Relaxed surfaces of In2BiAs (I-42d)

Miller indices refer to the conventional cell with roughly a = 6.4 Å, c = 12.7 Å. A slab's termination, or an adsorbate's site, needn't be the most stable one. Unless it was free, the lattice is the bulk crystal's, which may come from another functional.

A (102) slab with H added as an adsorbate (8 As, 8 Bi, 1 H and 16 In atoms), relaxed in r2SCAN with the first 16 atoms held:
33
Lattice="6.4466 0 0 0 18.1398 0 0 0 21.5493" pbc="T T F"
Bi 6.437 13.554 5.733
Bi 0.043 18.111 5.706
As 0.065 4.574 5.929
As 6.437 9.075 5.937
In 5.178 2.412 6.596
In 5.304 6.795 6.638
In 5.111 11.186 6.782
In 4.996 15.87 6.765
In 1.461 9.187 8.149
In 1.618 13.573 8.174
In 1.256 4.517 8.297
In 1.418 17.959 8.286
Bi 3.072 6.787 8.441
As 3.061 11.317 8.441
Bi 3.057 2.235 8.522
As 3.054 15.83 8.544
Bi 6.297 13.582 10.548
As 6.29 18.102 10.523
As 6.269 4.416 10.611
Bi 6.245 9.051 10.596
In 4.758 6.587 10.813
In 4.448 11.339 10.753
In 4.635 15.981 10.757
In 4.799 2.172 10.878
In 1.785 4.346 12.327
In 1.739 18.039 12.342
In 1.911 9.333 12.471
In 1.948 13.471 12.504
As 2.865 6.784 12.726
As 3.349 11.338 13.202
Bi 3.258 2.162 13.417
Bi 3.311 15.862 13.38
H 3.699 6.638 13.981

A (102) slab with H added as an adsorbate (8 As, 8 Bi, 1 H and 16 In atoms), relaxed in r2SCAN with the first 16 atoms held:
33
Lattice="6.4466 0 0 0 18.1398 0 0 0 21.5493" pbc="T T F"
Bi 6.437 13.554 5.733
Bi 0.043 18.111 5.706
As 0.065 4.574 5.929
As 6.437 9.075 5.937
In 5.178 2.412 6.596
In 5.304 6.795 6.638
In 5.111 11.186 6.782
In 4.996 15.87 6.765
In 1.461 9.187 8.149
In 1.618 13.573 8.174
In 1.256 4.517 8.297
In 1.418 17.959 8.286
Bi 3.072 6.787 8.441
As 3.061 11.317 8.441
Bi 3.057 2.235 8.522
As 3.054 15.83 8.544
As 6.272 0.039 10.518
As 6.311 4.499 10.625
Bi 6.321 9 10.622
Bi 6.276 13.57 10.558
In 4.49 11.259 10.729
In 4.678 16.021 10.708
In 4.814 2.29 10.863
In 4.69 6.613 10.894
In 1.708 0.263 12.314
In 1.882 4.66 12.311
In 2.096 8.91 12.43
In 1.818 12.957 12.527
Bi 2.796 15.761 12.958
As 3.286 6.697 13.154
As 3.42 11.06 13.185
Bi 3.295 2.366 13.411
H 4.006 16.038 14.253

A (102) slab with H added as an adsorbate (8 As, 8 Bi, 1 H and 16 In atoms), relaxed in r2SCAN with the first 16 atoms held:
33
Lattice="6.4466 0 0 0 18.1398 0 0 0 21.5493" pbc="T T F"
Bi 6.437 13.554 5.733
Bi 0.043 18.111 5.706
As 0.065 4.574 5.929
As 6.437 9.075 5.937
In 5.178 2.412 6.596
In 5.304 6.795 6.638
In 5.111 11.186 6.782
In 4.996 15.87 6.765
In 1.461 9.187 8.149
In 1.618 13.573 8.174
In 1.256 4.517 8.297
In 1.418 17.959 8.286
Bi 3.072 6.787 8.441
As 3.061 11.317 8.441
Bi 3.057 2.235 8.522
As 3.054 15.83 8.544
Bi 6.275 13.578 10.533
As 6.264 18.058 10.508
As 6.266 4.563 10.617
Bi 6.293 9.033 10.617
In 4.956 2.238 10.788
In 4.473 11.295 10.751
In 4.585 15.957 10.755
In 4.629 6.675 10.91
In 1.736 4.968 12.348
In 1.559 17.746 12.43
In 2.036 9.093 12.463
In 1.915 13.347 12.484
Bi 2.813 2.264 12.814
As 3.328 11.255 13.149
As 3.258 6.859 13.214
Bi 3.312 15.739 13.418
H 3.646 2.251 14.399

A (102) slab with H added as an adsorbate (8 As, 8 Bi, 1 H and 16 In atoms), relaxed in r2SCAN with the first 16 atoms held:
33
Lattice="6.4466 0 0 0 18.1398 0 0 0 21.5493" pbc="T T F"
Bi 6.437 13.554 5.733
Bi 0.043 18.111 5.706
As 0.065 4.574 5.929
As 6.437 9.075 5.937
In 5.178 2.412 6.596
In 5.304 6.795 6.638
In 5.111 11.186 6.782
In 4.996 15.87 6.765
In 1.461 9.187 8.149
In 1.618 13.573 8.174
In 1.256 4.517 8.297
In 1.418 17.959 8.286
Bi 3.072 6.787 8.441
As 3.061 11.317 8.441
Bi 3.057 2.235 8.522
As 3.054 15.83 8.544
As 6.264 18.13 10.483
As 6.303 4.495 10.624
Bi 6.316 9.051 10.609
Bi 6.303 13.662 10.561
In 4.529 11.347 10.732
In 4.563 16.073 10.738
In 4.838 2.236 10.861
In 4.718 6.649 10.879
In 1.913 4.741 12.253
In 2.116 9.06 12.388
In 2.018 13.392 12.46
H 1.993 1.27 12.835
In 1.044 17.497 12.781
As 3.264 6.803 13.104
As 3.351 11.244 13.112
Bi 3.32 2.447 13.383
Bi 3.385 15.8 13.386

A (102) slab with H added as an adsorbate (8 As, 8 Bi, 1 H and 16 In atoms, net moment 1 μB), relaxed in r2SCAN with the first 16 atoms held:
33
Lattice="6.4466 0 0 0 18.1398 0 0 0 21.5493" pbc="T T F"
Bi 6.437 13.554 5.733
Bi 0.043 18.111 5.706
As 0.065 4.574 5.929
As 6.437 9.075 5.937
In 5.178 2.412 6.596
In 5.304 6.795 6.638
In 5.111 11.186 6.782
In 4.996 15.87 6.765
In 1.461 9.187 8.149
In 1.618 13.573 8.174
In 1.256 4.517 8.297
In 1.418 17.959 8.286
Bi 3.072 6.787 8.441
As 3.061 11.317 8.441
Bi 3.057 2.235 8.522
As 3.054 15.83 8.544
Bi 6.283 13.653 10.54
As 6.283 18.11 10.5
As 6.31 4.493 10.621
Bi 6.312 9.046 10.605
In 4.521 11.339 10.733
In 4.862 2.221 10.849
In 4.56 16.068 10.751
In 4.721 6.643 10.878
In 1.922 4.745 12.247
In 2.111 9.065 12.384
In 1.976 13.389 12.447
H 2.054 1.291 12.785
In 1.044 17.56 12.845
As 3.264 6.812 13.101
As 3.332 11.254 13.106
Bi 3.356 2.47 13.368
Bi 3.347 15.773 13.381

A (102) slab (8 As, 8 Bi and 16 In atoms), relaxed in r2SCAN with the first 16 atoms held:
32
Lattice="6.4466 0 0 0 18.1398 0 0 0 21.5493" pbc="T T F"
Bi 6.437 13.554 5.733
Bi 0.043 18.111 5.706
As 0.065 4.574 5.929
As 6.437 9.075 5.937
In 5.178 2.412 6.596
In 5.304 6.795 6.638
In 5.111 11.186 6.782
In 4.996 15.87 6.765
In 1.461 9.187 8.149
In 1.618 13.573 8.174
In 1.256 4.517 8.297
In 1.418 17.959 8.286
Bi 3.072 6.787 8.441
As 3.061 11.317 8.441
Bi 3.057 2.235 8.522
As 3.054 15.83 8.544
Bi 6.277 13.582 10.524
As 6.283 18.125 10.508
As 6.287 4.483 10.609
Bi 6.292 9.012 10.604
In 4.489 11.29 10.743
In 4.641 15.998 10.761
In 4.839 2.233 10.878
In 4.688 6.611 10.896
In 1.895 4.624 12.263
In 1.78 18.081 12.288
In 2.082 9.013 12.398
In 1.958 13.395 12.441
As 3.215 6.738 13.105
As 3.287 11.233 13.109
Bi 3.214 2.261 13.319
Bi 3.266 15.829 13.341
